Relaxed point defects in MgIn2Se4 (Fd-3m)

Each is one defect in a periodic cell, named by the atoms that it adds and removes. Nearby atoms may have rearranged, and its site needn't be the most stable one. Unless it was free, the lattice is the bulk crystal's, which may come from another functional.

One Se vacancy (In16Mg8Se31, charge +2), relaxed in r2SCAN+rVV10:
55
Lattice="0 0 11.2872 0 -11.2872 0 11.2872 0 0" pbc="T T T"
Se 8.559 -11.207 0.081
Se 5.789 -8.556 0.141
Se 2.742 -5.503 0.137
Se 0.082 -2.741 0.087
Mg 0.363 -10.914 0.369
Mg 7.035 -4.254 1.401
Se 5.787 -11.14 2.728
Se 8.603 -8.544 2.743
Se 0.146 -5.505 2.726
In 6.015 -8.441 2.838
In 2.847 -5.285 2.831
Se 2.744 -2.695 2.757
Se 5.503 -5.79 2.876
Se 8.518 -2.771 2.892
In 11.253 -2.743 2.862
In 8.554 -0.034 2.858
Se 11.254 -0.044 2.908
Mg 9.995 -7.011 4.273
Mg 4.286 -1.298 4.27
Se 5.505 -8.407 5.491
Se 2.876 -5.799 5.484
In 5.642 -5.645 5.638
In 8.44 -2.849 5.611
Se 11.203 -2.726 5.597
Se 8.562 -0.085 5.596
Se 8.38 -5.599 5.685
Se 5.688 -2.913 5.689
In 11.284 -0.007 5.732
Se 2.743 -11.149 5.781
Se 0.147 -8.559 5.778
In 2.85 -8.453 6.001
Mg 7.032 -9.881 7.032
Mg 1.414 -4.259 7.029
Se 8.318 -2.966 8.32
In 8.436 -5.677 8.435
Se 5.687 -5.597 8.371
In 5.604 -2.848 8.438
Se 0.08 -11.2 8.539
Se 8.523 -8.393 8.515
In 11.259 -8.426 8.54
Se 2.887 -2.763 8.521
In 2.855 -0.026 8.549
Se 2.747 -8.528 8.59
Se 11.2 -5.691 8.56
Se 5.596 -0.089 8.561
Mg 9.765 -1.534 9.751
Mg 4.284 -7.014 9.986
Se 11.254 -8.375 11.239
Se 8.564 -5.693 11.198
Se 5.597 -2.723 11.198
Se 2.904 -0.043 11.244
In 8.557 -8.432 11.25
In 11.284 -5.547 11.276
In 2.857 -2.735 11.262
In 5.738 -0.005 11.279

One Se vacancy (In16Mg8Se31, charge -2), loosely relaxed in r2SCAN+rVV10:
55
Lattice="0 0 11.2872 0 -11.2872 0 11.2872 0 0" pbc="T T T"
Se 0.017 -8.409 0.013
Se 8.442 -11.2 0.085
In 8.477 -8.435 0.097
In 0.062 -5.667 0.053
Se 2.784 -5.641 0.13
Se 0.122 -2.893 0.077
In 2.888 -2.854 0.067
Mg 7.021 -4.249 1.484
Mg 1.747 -9.714 1.567
In 4.688 -8.74 2.544
Se 8.219 -8.543 2.744
Se 5.748 -0.113 2.712
Se 5.529 -5.835 2.843
Se 11.28 -5.557 2.785
Se 2.737 -3.023 2.769
In 0.036 -2.78 2.811
Se 0.021 -11.272 2.876
In 8.479 -11.188 2.851
Se 8.594 -2.693 2.892
In 2.74 -5.888 3.038
Mg 9.779 -7.128 4.157
Mg 4.207 -1.484 4.216
Se 5.525 -8.44 5.448
In 2.746 -8.241 5.422
In 5.716 -5.746 5.535
In 0.063 -11.233 5.615
Se 2.784 -11.148 5.645
In 8.483 -2.782 5.636
Se 11.224 -2.698 5.567
Se 8.584 -0.03 5.596
Se 0.002 -8.498 5.727
Se 8.439 -5.556 5.729
Se 5.762 -2.938 5.688
Se 2.962 -5.492 5.796
Mg 7.018 -9.802 7.035
Mg 1.364 -4.132 7.156
Se 2.735 -8.518 8.267
Se 5.76 -5.598 8.341
Se 0.124 -11.205 8.388
In 2.889 -11.22 8.435
In 5.639 -2.876 8.408
Se 8.418 -2.895 8.387
In 0.031 -8.473 8.505
In 8.48 -5.648 8.502
Se 5.616 -0.121 8.502
Se 8.593 -8.393 8.589
Se 11.22 -5.719 8.586
Se 2.903 -2.68 8.604
Mg 4.21 -7.066 9.799
Mg 9.911 -1.402 9.879
Se 5.748 -8.572 11.172
Se 5.616 -2.781 11.165
Se 2.941 -0.06 11.229
Se 8.585 -5.689 11.252
In 5.694 -0.019 11.266

One Se vacancy (In16Mg8Se31, charge +1, atomic moments summing to 0.5 μB), relaxed in r2SCAN+rVV10:
55
Lattice="0 0 11.2872 0 -11.2872 0 11.2872 0 0" pbc="T T T"
Se 8.561 -11.206 0.078
Se 5.798 -8.534 0.14
Se 2.763 -5.494 0.142
Se 0.083 -2.737 0.085
Mg 0.34 -10.943 0.343
Mg 7.018 -4.269 1.389
Se 8.618 -8.534 2.75
Se 5.797 -11.143 2.75
In 6.028 -8.443 2.839
Se 0.152 -5.505 2.752
In 2.851 -5.28 2.834
Se 2.753 -2.687 2.769
Se 5.505 -5.79 2.866
Se 8.516 -2.778 2.881
In 11.256 -2.745 2.862
In 8.557 -0.035 2.851
Se 11.258 -0.041 2.901
Mg 10.013 -6.99 4.295
Mg 4.305 -1.279 4.292
Se 5.505 -8.419 5.494
Se 2.865 -5.799 5.485
In 5.636 -5.649 5.636
In 8.435 -2.849 5.606
Se 11.193 -2.748 5.595
Se 8.54 -0.093 5.583
Se 8.382 -5.595 5.689
Se 5.69 -2.907 5.688
In 11.285 -0.005 5.729
Se 2.763 -11.144 5.791
Se 0.153 -8.534 5.779
In 2.852 -8.451 6.003
Mg 7.018 -9.896 7.015
Mg 1.4 -4.272 7.013
Se 8.317 -2.96 8.326
In 8.435 -5.68 8.436
Se 5.69 -5.597 8.378
In 5.596 -2.847 8.437
Se 0.083 -11.199 8.547
Se 8.517 -8.405 8.506
In 11.258 -8.421 8.539
Se 11.193 -5.689 8.537
Se 2.876 -2.769 8.517
Se 5.586 -0.088 8.538
Se 2.754 -8.517 8.597
In 2.853 -0.024 8.552
Mg 9.772 -1.529 9.755
Mg 4.304 -6.993 10.006
In 8.559 -8.435 11.248
Se 11.259 -8.385 11.243
Se 8.54 -5.702 11.191
Se 5.586 -2.747 11.196
Se 2.899 -0.038 11.247
In 11.284 -5.555 11.28
In 2.854 -2.733 11.263
In 5.732 -0.005 11.28

One Se vacancy (In16Mg8Se31, charge -3, atomic moments summing to 0.6 μB), relaxed in r2SCAN+rVV10:
55
Lattice="0 0 11.2872 0 -11.2872 0 11.2872 0 0" pbc="T T T"
In 5.689 -11.285 0.001
Se 0.026 -8.404 0.014
In 0.058 -5.656 0.036
Se 2.772 -5.607 0.023
Se 8.434 -11.196 0.087
In 8.472 -8.425 0.105
Se 0.118 -2.881 0.077
In 2.893 -2.846 0.063
Mg 7.061 -4.241 1.482
Mg 1.735 -9.708 1.573
In 4.683 -8.693 2.591
Se 8.215 -8.539 2.747
Se 5.735 -0.098 2.735
Se 5.594 -5.808 2.844
Se 11.209 -5.542 2.757
Se 2.732 -3.021 2.753
In 0.033 -2.787 2.82
Se 0.028 -11.27 2.879
In 8.473 -11.18 2.859
Se 8.593 -2.67 2.88
In 2.735 -5.913 2.97
Mg 9.756 -7.124 4.159
Mg 4.205 -1.518 4.208
In 2.744 -8.311 5.403
Se 5.592 -8.437 5.477
In 5.698 -5.746 5.53
In 0.062 -11.247 5.626
In 8.483 -2.795 5.637
Se 11.228 -2.713 5.58
Se 8.59 -0.048 5.608
Se 2.775 -11.258 5.677
Se 11.217 -8.524 5.738
Se 8.421 -5.561 5.723
Se 5.76 -2.938 5.694
Se 2.965 -5.521 5.769
Mg 7.058 -9.804 7.042
Mg 1.409 -4.142 7.144
Se 2.732 -8.533 8.277
Se 5.76 -5.59 8.34
Se 0.117 -11.207 8.402
In 2.891 -11.225 8.441
In 5.651 -2.862 8.422
Se 8.419 -2.88 8.404
In 0.028 -8.467 8.497
In 8.482 -5.648 8.488
Se 5.628 -0.105 8.519
Se 8.591 -8.406 8.612
Se 11.225 -5.707 8.569
Se 2.912 -2.674 8.61
Mg 4.209 -7.071 9.768
Mg 9.9 -1.396 9.889
Se 5.734 -8.55 11.187
Se 8.587 -5.676 11.235
Se 5.63 -2.766 11.179
Se 2.943 -0.043 11.242

One Mg vacancy (In16Mg7Se32, charge -2), loosely relaxed in r2SCAN+rVV10:
55
Lattice="0 0 11.2872 0 -11.2872 0 11.2872 0 0" pbc="T T T"
In 5.556 -11.275 0.008
In 8.546 -8.474 0.003
In 0.011 -5.724 0.005
In 2.812 -2.732 0.01
Se 8.354 -11.222 0.06
Se 5.756 -8.529 0.063
Se 2.759 -5.532 0.062
Se 0.066 -2.932 0.062
Mg 7.056 -4.229 1.409
In 8.546 -11.278 2.808
Se 5.756 -11.221 2.755
In 5.572 -8.471 2.813
Se 8.358 -8.527 2.754
In 2.817 -5.722 2.81
Se 0.067 -5.535 2.754
Se 2.759 -2.931 2.755
In 0.01 -2.747 2.811
Se 2.89 -8.406 2.878
Se 5.583 -5.706 2.9
Se 8.533 -2.757 2.902
Se 11.229 -0.067 2.877
Mg 9.893 -7.069 4.214
Mg 4.217 -1.393 4.214
In 0.013 -11.278 5.56
In 2.817 -8.474 5.562
Se 5.584 -8.384 5.578
Se 2.904 -5.705 5.579
In 5.64 -5.645 5.639
In 8.467 -2.815 5.64
Se 11.205 -2.757 5.575
Se 8.532 -0.079 5.576
Se 0.066 -8.527 5.75
Se 8.391 -5.566 5.717
Se 5.717 -2.894 5.722
Se 2.76 -11.222 5.753
Mg 7.055 -9.876 7.054
Mg 1.412 -4.228 7.053
Se 0.066 -11.221 8.352
Se 2.758 -8.529 8.352
Se 5.718 -5.561 8.389
Se 8.386 -2.894 8.391
In 0.008 -8.472 8.537
Se 8.532 -8.383 8.524
Se 11.207 -5.706 8.524
In 8.47 -5.643 8.468
Se 2.899 -2.753 8.531
In 5.636 -2.812 8.472
Se 5.577 -0.074 8.53
In 2.812 -11.275 8.552
Mg 4.217 -7.07 9.891
Mg 9.895 -1.392 9.891
Se 11.229 -8.408 11.219
Se 8.531 -5.704 11.205
Se 5.578 -2.754 11.21
Se 2.867 -0.044 11.24

One Mg vacancy (In16Mg7Se32, charge -1, atomic moments summing to 0.7 μB), relaxed in r2SCAN+rVV10:
55
Lattice="0 0 11.2872 0 -11.2872 0 11.2872 0 0" pbc="T T T"
In 5.563 -11.273 0.012
In 8.538 -8.468 0.002
In 0.007 -5.719 0.003
In 2.809 -2.74 0.012
Se 8.365 -11.221 0.061
Se 5.752 -8.53 0.066
Se 2.758 -5.542 0.063
Se 0.068 -2.929 0.066
Mg 7.051 -4.226 1.408
Se 8.366 -8.535 2.748
Se 0.072 -5.541 2.748
In 8.539 -11.28 2.815
Se 5.753 -11.218 2.754
In 5.591 -8.468 2.817
In 2.816 -5.714 2.815
Se 2.755 -2.928 2.754
In 0.007 -2.763 2.816
Se 2.891 -8.412 2.873
Se 5.578 -5.709 2.9
Se 8.535 -2.754 2.9
Se 11.237 -0.064 2.868
Mg 9.895 -7.07 4.214
Mg 4.22 -1.397 4.213
In 0.008 -11.28 5.566
In 2.817 -8.469 5.572
Se 5.579 -8.384 5.575
Se 2.901 -5.705 5.578
In 5.643 -5.642 5.64
In 8.468 -2.818 5.64
Se 11.207 -2.754 5.574
Se 8.532 -0.076 5.578
Se 2.759 -11.221 5.743
Se 0.072 -8.535 5.743
Se 8.394 -5.569 5.714
Se 5.718 -2.894 5.719
Mg 7.051 -9.877 7.058
Mg 1.413 -4.225 7.057
Se 0.067 -11.217 8.355
Se 2.754 -8.531 8.357
Se 5.719 -5.563 8.388
Se 8.388 -2.894 8.389
In 2.809 -11.272 8.545
In 0.005 -8.467 8.52
Se 8.534 -8.384 8.528
Se 11.207 -5.708 8.528
In 8.469 -5.642 8.464
In 5.64 -2.817 8.466
Se 2.901 -2.743 8.54
Se 5.567 -0.076 8.54
Mg 4.221 -7.07 9.886
Mg 9.897 -1.397 9.886
Se 11.236 -8.417 11.22
Se 8.531 -5.705 11.207
Se 5.568 -2.744 11.207
Se 2.853 -0.03 11.255

One In vacancy (In15Mg8Se32, charge -3), relaxed in r2SCAN+rVV10:
55
Lattice="0 0 11.2872 0 -11.2872 0 11.2872 0 0" pbc="T T T"
In 8.448 -8.444 0.004
Se 8.405 -11.207 0.074
Se 5.724 -8.55 0.136
Se 2.738 -5.561 0.116
Se 0.078 -2.88 0.065
Mg 1.446 -9.845 1.436
Mg 6.985 -4.29 1.35
Se 5.726 -11.148 2.733
Se 0.128 -5.553 2.72
Se 2.751 -2.82 2.747
In 8.449 -11.281 2.835
Se 8.462 -8.525 2.759
In 0.001 -2.826 2.824
Se 8.538 -2.747 2.817
Se 2.919 -8.37 2.914
Se 5.602 -5.66 2.921
In 2.943 -5.583 2.938
Se 11.212 -0.067 2.878
In 5.707 -8.324 2.961
Mg 9.958 -6.994 4.291
Mg 4.304 -1.351 4.288
In 0.001 -11.285 5.639
Se 5.605 -8.359 5.624
Se 2.871 -5.68 5.6
In 8.346 -2.941 5.58
Se 11.16 -2.722 5.551
Se 8.552 -0.119 5.559
Se 2.738 -11.165 5.721
Se 0.13 -8.564 5.731
In 2.945 -8.341 5.704
Se 8.417 -5.603 5.678
Se 5.686 -2.924 5.657
Mg 6.986 -9.934 6.991
Mg 1.332 -4.292 6.991
In 8.345 -5.705 8.338
In 5.581 -2.963 8.32
Se 0.08 -11.217 8.4
Se 5.685 -5.626 8.358
Se 8.37 -2.916 8.368
In 2.843 -0.006 8.444
In 0.001 -8.46 8.458
Se 2.751 -8.539 8.465
Se 8.538 -8.466 8.536
Se 2.828 -2.763 8.523
Se 5.566 -0.138 8.547
Se 11.158 -5.732 8.56
Mg 9.843 -1.439 9.842
Mg 4.304 -6.995 9.932
Se 5.564 -2.737 11.144
Se 11.21 -8.402 11.216
Se 8.551 -5.721 11.163
Se 2.886 -0.076 11.206
In 0 -5.64 11.283
In 2.842 -2.837 11.281
In 5.646 0.001 11.283

One In vacancy (In15Mg8Se32, charge -2, atomic moments summing to 0.6 μB), relaxed in r2SCAN+rVV10:
55
Lattice="0 0 11.2872 0 -11.2872 0 11.2872 0 0" pbc="T T T"
Se 8.406 -11.216 0.067
Se 5.731 -8.551 0.127
Se 2.736 -5.56 0.103
Se 0.075 -2.89 0.067
Mg 1.445 -9.838 1.444
Mg 6.995 -4.273 1.353
Se 5.732 -11.156 2.731
Se 8.457 -8.535 2.749
Se 0.14 -5.556 2.747
Se 2.75 -2.834 2.747
In 0.002 -2.823 2.82
Se 8.541 -2.748 2.832
In 8.455 0 2.822
Se 2.927 -8.358 2.927
In 5.709 -8.351 2.933
Se 5.619 -5.677 2.91
In 2.954 -5.584 2.892
Se 11.215 -0.07 2.89
Mg 9.933 -7.012 4.27
Mg 4.296 -1.355 4.27
In 0.002 -11.284 5.64
Se 5.621 -8.369 5.607
Se 2.921 -5.679 5.602
In 8.335 -2.895 5.581
Se 11.149 -2.749 5.552
Se 8.554 -0.105 5.559
Se 2.737 -11.179 5.722
Se 0.142 -8.534 5.727
In 2.956 -8.388 5.703
Se 8.367 -5.604 5.676
Se 5.669 -2.913 5.675
Mg 6.994 -9.93 7.01
Mg 1.356 -4.272 7.01
In 5.581 -2.935 8.349
Se 0.075 -11.215 8.392
In 8.333 -5.706 8.385
Se 5.668 -5.609 8.368
Se 8.362 -2.93 8.354
In 0.001 -8.463 8.461
Se 2.749 -8.537 8.451
Se 8.54 -8.452 8.535
Se 11.147 -5.73 8.532
Se 2.833 -2.751 8.533
Se 5.558 -0.129 8.547
In 2.835 0 8.46
Mg 9.843 -1.447 9.835
Mg 4.296 -7.012 9.929
Se 11.214 -8.392 11.213
Se 8.552 -5.724 11.176
Se 5.558 -2.736 11.155
Se 2.885 -0.068 11.214
In 5.646 -11.286 11.282
In 8.455 -8.462 11.285
In 0 -5.639 11.283
In 2.835 -2.823 11.286

One interstitial Se atom (In16Mg8Se33, charge -2), loosely relaxed in r2SCAN+rVV10:
57
Lattice="0 0 11.2872 0 -11.2872 0 11.2872 0 0" pbc="T T T"
In 5.715 -11.256 0.039
Se 5.802 -8.529 0.016
In 8.538 -8.445 0.003
In 0.069 -5.608 0.018
Se 0.158 -2.867 0.032
In 2.884 -2.806 0.03
Se 8.469 -11.202 0.086
Se 2.826 -5.553 0.08
Mg 1.467 -9.876 1.411
Mg 7.102 -4.185 1.443
In 8.524 -11.262 2.847
Se 5.791 -11.248 2.756
Se 8.315 -8.498 2.769
In 5.722 -8.411 2.83
In 2.887 -5.611 2.849
Se 0.124 -5.375 2.778
Se 2.869 -2.868 2.753
In 0.06 -2.791 2.84
Se 0.126 -8.413 2.868
Se 3.131 -8.372 2.907
Se 5.632 -5.606 2.944
Se 8.539 -2.715 2.935
Se 11.283 -0.207 2.908
Mg 4.336 -1.423 4.235
Mg 9.936 -7.026 4.268
Se 2.955 -5.686 5.608
Se 8.594 -0.039 5.607
In 0.071 -11.267 5.675
Se 2.834 -11.214 5.73
In 2.912 -8.456 5.668
Se 5.644 -8.343 5.657
In 5.702 -5.619 5.67
Se 8.457 -5.542 5.74
In 8.534 -2.788 5.662
Se 11.259 -2.716 5.655
Se 5.789 -2.87 5.772
Se 0.142 -8.511 5.905
Mg 7.091 -9.84 7.109
Mg 1.467 -4.178 7.099
Se 0.168 -11.253 8.414
Se 2.89 -8.544 8.411
Se 5.795 -5.526 8.417
Se 8.442 -2.876 8.413
In 2.894 -11.27 8.478
In 0.091 -8.439 8.486
In 8.546 -5.632 8.484
In 5.72 -2.801 8.501
Se 8.56 -8.355 8.553
Se 11.27 -5.629 8.565
Se 2.989 -2.728 8.568
Se 5.643 -0.078 8.573
Mg 4.325 -7.041 9.872
Mg 9.956 -1.41 9.867
Se 0.013 -8.375 11.072
Se 8.595 -5.685 11.237
Se 5.637 -2.719 11.22
Se 2.967 -0.057 11.233

One interstitial Se atom (In16Mg8Se33, charge -1, atomic moments summing to 0.7 μB), relaxed in r2SCAN+rVV10:
57
Lattice="0 0 11.2872 0 -11.2872 0 11.2872 0 0" pbc="T T T"
In 5.728 -11.27 0.023
Se 5.776 -8.53 0.038
In 8.502 -8.437 0.006
In 0.055 -5.588 0.021
Se 0.158 -2.863 0.038
In 2.893 -2.813 0.025
Se 8.473 -11.183 0.083
Se 2.806 -5.557 0.095
Mg 1.53 -9.908 1.428
Mg 7.099 -4.183 1.45
In 8.527 -11.271 2.84
Se 5.793 -11.234 2.75
Se 8.308 -8.498 2.778
Se 0.067 -8.441 2.841
In 5.715 -8.435 2.84
Se 0.126 -5.364 2.789
Se 2.87 -2.875 2.756
In 0.068 -2.795 2.848
Se 3.121 -8.379 2.909
In 2.897 -5.603 2.851
Se 5.633 -5.642 2.936
Se 8.554 -2.714 2.936
Se 0.013 -0.226 2.902
Mg 4.334 -1.411 4.237
Mg 9.906 -6.973 4.266
Se 5.657 -8.352 5.644
Se 2.956 -5.698 5.606
Se 8.622 -0.034 5.596
Se 2.835 -11.195 5.73
In 2.931 -8.447 5.679
In 5.701 -5.613 5.662
In 8.535 -2.778 5.667
Se 11.269 -2.728 5.655
In 0.083 -0.002 5.667
Se 0.152 -8.511 5.826
Se 8.446 -5.524 5.756
Se 5.788 -2.867 5.766
Mg 7.118 -9.847 7.1
Mg 1.472 -4.197 7.105
Se 0.165 -11.207 8.411
Se 2.843 -8.528 8.419
Se 5.789 -5.531 8.411
Se 8.446 -2.868 8.414
In 2.9 -11.272 8.475
In 0.08 -8.44 8.49
In 8.533 -5.615 8.496
In 5.717 -2.801 8.491
Se 8.596 -8.354 8.555
Se 11.269 -5.675 8.563
Se 2.986 -2.727 8.563
Se 5.644 -0.068 8.563
Mg 4.311 -7.03 9.879
Mg 9.959 -1.395 9.869
Se 11.283 -8.367 11.152
Se 8.594 -5.688 11.242
Se 5.642 -2.727 11.214
Se 2.983 -0.068 11.217

One interstitial In atom (In17Mg8Se32, charge +3), relaxed in r2SCAN+rVV10:
57
Lattice="0 0 11.2872 0 -11.2872 0 11.2872 0 0" pbc="T T T"
In 5.628 -11.264 0.02
In 8.488 -8.492 0.009
Se 5.651 -8.389 0.038
Se 2.862 -5.607 0.035
In 5.618 -5.623 0.017
In 11.257 -5.623 0.018
Se 5.613 -2.859 -0.001
In 2.772 -2.77 0.02
Se 8.334 -11.2 0.109
Se 0.056 -2.918 0.119
Mg 1.415 -9.837 1.409
Mg 7.318 -3.965 1.674
Se 5.731 -11.192 2.726
Se 8.329 -8.47 2.713
Se 0.058 -5.522 2.724
Se 2.787 -2.921 2.72
Se 5.612 -5.643 2.782
In 8.503 -11.169 2.892
In 5.633 -8.48 2.884
Se 2.933 -8.322 2.859
In 2.774 -5.62 2.872
In 0.084 -2.75 2.893
Se 11.241 -0.012 2.914
Se 8.681 -2.569 3.073
Mg 9.849 -7.018 4.224
Mg 4.244 -1.409 4.235
In 2.747 -8.495 5.557
Se 5.525 -8.327 5.592
Se 2.922 -5.717 5.587
Se 11.242 -2.729 5.631
Se 8.526 -0.013 5.63
In 11.277 -11.27 5.659
Se 2.732 -11.24 5.689
Se 0.017 -8.522 5.69
In 5.627 -5.622 5.661
Se 8.334 -5.533 5.73
Se 5.732 -2.918 5.739
In 8.504 -2.753 5.76
Mg 7.015 -9.844 7.085
Mg 1.414 -4.234 7.094
Se 2.576 -8.684 8.245
Se 0.018 -11.242 8.407
In 11.177 -8.502 8.431
In 8.486 -5.637 8.438
In 2.748 -0.086 8.434
Se 5.651 -5.606 8.538
Se 8.331 -2.932 8.459
In 5.636 -2.759 8.451
Se 8.474 -8.335 8.597
Se 11.201 -5.732 8.597
Se 2.934 -2.783 8.607
Se 5.526 -0.051 8.603
Mg 3.966 -7.303 9.628
Mg 9.847 -1.417 9.91
Se 11.202 -8.333 11.199
Se 2.922 -0.056 11.211
Se 8.398 -5.654 11.276

One interstitial In atom (In17Mg8Se32, charge +1), relaxed in r2SCAN+rVV10:
57
Lattice="0 0 11.2872 0 -11.2872 0 11.2872 0 0" pbc="T T T"
In 5.635 -11.278 0.003
Se 5.649 -8.535 0.04
In 8.475 -8.476 0.011
Se 2.744 -5.632 0.003
Se 8.391 -11.191 0.098
Se 0.094 -2.887 0.092
Mg 1.4 -9.871 1.372
Mg 7.257 -4.011 1.632
Se 8.355 -8.487 2.733
Se 0.09 -5.537 2.747
Se 2.809 -2.925 2.712
Se 5.751 -11.21 2.76
In 2.799 -5.648 2.835
In 8.509 -11.201 2.854
In 5.638 -8.503 2.88
Se 2.919 -8.368 2.852
Se 5.627 -5.672 2.901
In 0.098 -2.776 2.85
Se 11.248 -0.033 2.902
Se 8.679 -2.618 3.013
Mg 9.879 -7.006 4.232
Mg 4.254 -1.395 4.239
In 11.281 -11.28 5.642
In 2.76 -8.488 5.567
Se 5.521 -8.389 5.583
Se 2.876 -5.731 5.552
In 5.63 -5.629 5.643
Se 11.247 -2.732 5.596
Se 8.549 -0.034 5.6
Se 2.724 -11.236 5.686
Se 0.025 -8.538 5.685
Se 8.389 -5.537 5.728
Se 5.751 -2.875 5.711
In 8.51 -2.781 5.718
Mg 7.017 -9.877 7.044
Mg 1.397 -4.259 7.052
Se 2.591 -8.649 8.273
Se 0.025 -11.238 8.384
In 11.173 -8.494 8.43
Se 5.648 -5.596 8.386
In 8.474 -5.626 8.441
Se 8.357 -2.903 8.433
In 5.641 -2.758 8.418
In 2.761 -0.068 8.434
Se 11.184 -5.734 8.534
Se 5.522 -0.054 8.532
Se 8.464 -8.348 8.575
Se 2.921 -2.783 8.554
Mg 4.041 -7.28 9.648
Mg 9.878 -1.403 9.915
Se 11.185 -8.387 11.189
Se 5.631 -2.734 11.25
Se 2.88 -0.084 11.189
In 5.639 -5.636 11.285
Se 8.533 -5.644 11.278
In 11.283 -5.637 11.283
In 2.806 -2.803 11.275

Se in place of one Mg atom (In16Mg7Se33, charge +2), loosely relaxed in r2SCAN+rVV10:
56
Lattice="0 0 11.2872 0 -11.2872 0 11.2872 0 0" pbc="T T T"
In 5.779 -11.248 0.038
In 2.786 -2.96 0.035
Se 2.764 -11.225 0.059
Se 8.461 -11.21 0.077
Se 5.727 -8.541 0.105
Se 2.745 -5.64 0.077
Se 0.079 -2.903 0.104
Se 1.402 -9.858 1.425
Mg 7.033 -4.212 1.396
Se 5.726 -11.18 2.745
Se 8.49 -8.576 2.709
Se 0.114 -5.665 2.708
Se 2.717 -2.901 2.743
In 2.856 -5.61 2.822
In 8.436 -0.033 2.822
Se 3.031 -8.402 2.883
In 5.817 -8.427 2.858
Se 5.582 -5.712 2.92
In 11.251 -2.99 2.856
Se 8.535 -2.76 2.919
Se 11.221 -0.209 2.887
Mg 4.256 -1.432 4.203
Mg 9.854 -7.03 4.255
Se 2.745 -11.21 5.646
Se 0.112 -8.578 5.619
Se 5.58 -8.367 5.574
Se 2.892 -5.727 5.56
Se 11.189 -2.762 5.573
Se 8.547 -0.072 5.561
In 2.854 -8.466 5.673
In 5.632 -5.612 5.678
Se 8.373 -5.553 5.735
In 8.433 -2.812 5.675
In -0.001 -0.035 5.672
Se 5.694 -2.873 5.758
Mg 7.034 -9.89 7.075
Mg 1.426 -4.211 7.075
In 2.784 -11.248 8.327
In 11.251 -8.429 8.294
Se 0.077 -11.181 8.382
Se 2.716 -8.541 8.383
Se 5.695 -5.527 8.415
Se 8.351 -2.872 8.413
Se 8.535 -8.367 8.527
Se 11.189 -5.713 8.526
In 8.432 -5.611 8.476
In 5.614 -2.788 8.495
Se 2.86 -2.665 8.619
Se 5.489 -0.036 8.62
Mg 4.256 -7.083 9.854
Mg 9.905 -1.432 9.853
Se 11.224 -8.401 11.077
Se 8.548 -5.727 11.216
Se 5.49 -2.666 11.249
In 8.436 -8.466 11.253
In -0.001 -5.613 11.252

Se in place of one Mg atom (In16Mg7Se33, charge -2), loosely relaxed in r2SCAN+rVV10:
56
Lattice="0 0 11.2872 0 -11.2872 0 11.2872 0 0" pbc="T T T"
Se 5.757 -8.513 0.014
Se 2.775 -5.502 0.029
Se 8.411 -11.188 0.102
Se 0.089 -2.84 0.108
In 2.868 -2.691 0.067
Se 0.243 -9.932 1.376
Mg 7.034 -4.253 1.391
Se 8.374 -8.591 2.695
Se 0.089 -5.666 2.682
Se 5.744 -11.274 2.77
In 5.634 -8.5 2.784
Se 2.97 -8.449 2.83
In 2.875 -5.77 2.757
Se 2.75 -2.983 2.779
Se 5.615 -5.737 2.871
In 11.251 -3.006 2.9
Se 8.49 -2.841 2.934
In 8.451 -0.072 2.885
Se 11.137 -0.337 3.11
Mg 9.857 -7.112 4.175
Mg 4.211 -1.434 4.222
In 2.87 -8.537 5.509
Se 2.904 -5.761 5.533
Se 0.085 -8.603 5.628
Se 5.611 -8.418 5.552
In 5.631 -5.686 5.609
Se 8.377 -5.601 5.699
Se 5.687 -2.938 5.722
In 8.42 -2.858 5.667
Se 11.182 -2.865 5.652
Se 8.526 -0.136 5.652
Se 2.769 -11.266 5.781
In 0.013 -0.119 5.78
Mg 7.035 -9.894 7.036
Mg 1.518 -4.241 7.045
Se 2.754 -8.508 8.299
In 11.259 -8.389 8.291
Se 0.087 -11.185 8.45
Se 5.688 -5.574 8.356
In 8.423 -5.633 8.444
Se 11.188 -5.638 8.421
Se 8.358 -2.897 8.401
Se 8.494 -8.362 8.451
In 5.596 -2.836 8.461
Se 5.6 -0.1 8.493
In 2.868 -11.226 8.584
Se 2.882 -2.716 8.572
Mg 4.205 -7.07 9.859
Mg 9.866 -1.395 9.898
Se 11.16 -8.183 10.963
In 8.474 -8.409 11.223
Se 8.533 -5.643 11.163
In 0.024 -5.513 11.167
Se 5.6 -2.788 11.193
Se 3.042 -0.024 11.254
In 5.7 -0.023 11.252

Se in place of one Mg atom (In16Mg7Se33, charge +1, atomic moments summing to 0.6 μB), relaxed in r2SCAN+rVV10:
56
Lattice="0 0 11.2872 0 -11.2872 0 11.2872 0 0" pbc="T T T"
In 5.725 -11.271 0.034
In 2.784 -2.992 0.047
Se 8.418 -11.222 0.064
Se 5.69 -8.544 0.12
Se 2.726 -5.675 0.095
Se 0.07 -2.914 0.087
Se 1.714 -9.57 1.161
Mg 7.029 -4.216 1.406
Se 8.479 -8.559 2.715
Se 0.104 -5.616 2.716
Se 5.767 -11.186 2.751
In 2.836 -5.638 2.843
Se 2.733 -2.911 2.758
In 11.255 -2.874 2.847
In 8.508 -0.042 2.823
In 5.82 -8.432 2.885
Se 5.572 -5.711 2.913
Se 8.518 -2.782 2.915
Se 11.2 -0.168 2.914
Se 3.059 -8.435 2.98
Mg 9.874 -7.024 4.244
Mg 4.257 -1.405 4.2
Se 0.109 -8.564 5.645
Se 5.583 -8.361 5.604
Se 2.889 -5.737 5.579
Se 11.189 -2.782 5.585
Se 8.528 -0.084 5.578
In 11.283 -0.045 5.61
Se 2.755 -11.224 5.698
In 5.632 -5.602 5.66
Se 8.369 -5.556 5.728
Se 5.692 -2.874 5.749
In 8.44 -2.812 5.662
In 2.854 -8.479 5.759
Mg 7.031 -9.911 7.065
Mg 1.412 -4.217 7.075
In 11.21 -8.438 8.318
In 2.785 -11.269 8.398
Se 0.07 -11.19 8.354
Se 2.699 -8.543 8.439
Se 5.695 -5.525 8.402
Se 8.353 -2.873 8.408
Se 8.49 -8.359 8.51
Se 11.187 -5.709 8.523
In 8.441 -5.601 8.467
In 5.616 -2.79 8.488
Se 2.864 -2.703 8.618
Se 5.51 -0.049 8.596
Mg 4.263 -7.069 9.855
Mg 9.904 -1.414 9.854
Se 11.109 -8.404 11.054
In 8.376 -8.472 11.245
Se 8.516 -5.723 11.207
Se 5.495 -2.705 11.241
In 11.253 -5.643 11.261
Se 2.858 -0.052 11.283
